Relaxed crystal structures

TlBe2(BO3)F2 (R32), relaxed in r2SCAN:
{"group": "R32", "cell": {"a": 4.439, "c": 19.669}, "sites": [["Tl", "3a", 0, 0, 0], ["Be", "6c", 0, 0, 0.195], ["B", "3b", 0, 0, 0.5], ["O", "9e", 0.3088, 0, 0.5], ["F", "6c", 0, 0, 0.273]]}

LiBa2(BO3)F2 (P-421m), relaxed in r2SCAN:
{"group": "P-42_1m", "cell": {"a": 5.727, "c": 7.684}, "sites": [["Ba", "4d", 0, 0, 0.2615], ["Li", "2c", 0, 0.5, 0.0434], ["B", "2c", 0, 0.5, 0.4631], ["O", "2c", 0, 0.5, 0.2821], ["O", "4e", 0.1495, 0.6495, 0.5484], ["F", "4e", 0.2681, 0.7681, 0.0147]]}

LiBa2(BO3)F2 (Pmc21), relaxed in r2SCAN:
{"group": "Pmc2_1", "cell": {"a": 7.602, "b": 5.754, "c": 5.687}, "sites": [["Ba", "4c", 0.2581, 0.2627, 0.5], ["Li", "2a", 0, 0.2253, -0.0093], ["B", "2b", 0.5, 0.2622, 0.0295], ["O", "2b", 0.5, 0.4344, 0.2002], ["O", "4c", 0.3383, 0.1763, 0.9571], ["F", "2a", 0, 0.0058, 0.2443], ["F", "2a", 0, 0.5029, 0.2508]]}

LiRa2(BO3)F2 (P-421m), relaxed in r2SCAN:
{"group": "P-42_1m", "cell": {"a": 5.869, "c": 7.87}, "sites": [["Ra", "4d", 0, 0, 0.2625], ["Li", "2c", 0, 0.5, 0.0471], ["B", "2c", 0, 0.5, 0.4585], ["O", "2c", 0, 0.5, 0.2809], ["O", "4e", 0.1462, 0.6462, 0.5412], ["F", "4e", 0.277, 0.777, 0.0155]]}

NaBa2(BO3)F2 (P-421m), relaxed in r2SCAN:
{"group": "P-42_1m", "cell": {"a": 5.911, "c": 7.757}, "sites": [["Ba", "4d", 0, 0, 0.2636], ["Na", "2c", 0, 0.5, 0.0223], ["B", "2c", 0, 0.5, 0.4784], ["O", "2c", 0, 0.5, 0.3009], ["O", "4e", 0.1447, 0.6447, 0.5661], ["F", "4e", 0.254, 0.754, 0.0243]]}

LiSr2(BO3)F2 (P-421m), relaxed in r2SCAN:
{"group": "P-42_1m", "cell": {"a": 5.477, "c": 7.342}, "sites": [["Sr", "4d", 0, 0, 0.2578], ["Li", "2c", 0, 0.5, 0.0385], ["B", "2c", 0, 0.5, 0.4736], ["O", "2c", 0, 0.5, 0.2854], ["O", "4e", 0.1552, 0.6552, 0.5646], ["F", "4e", 0.263, 0.763, 0.02]]}
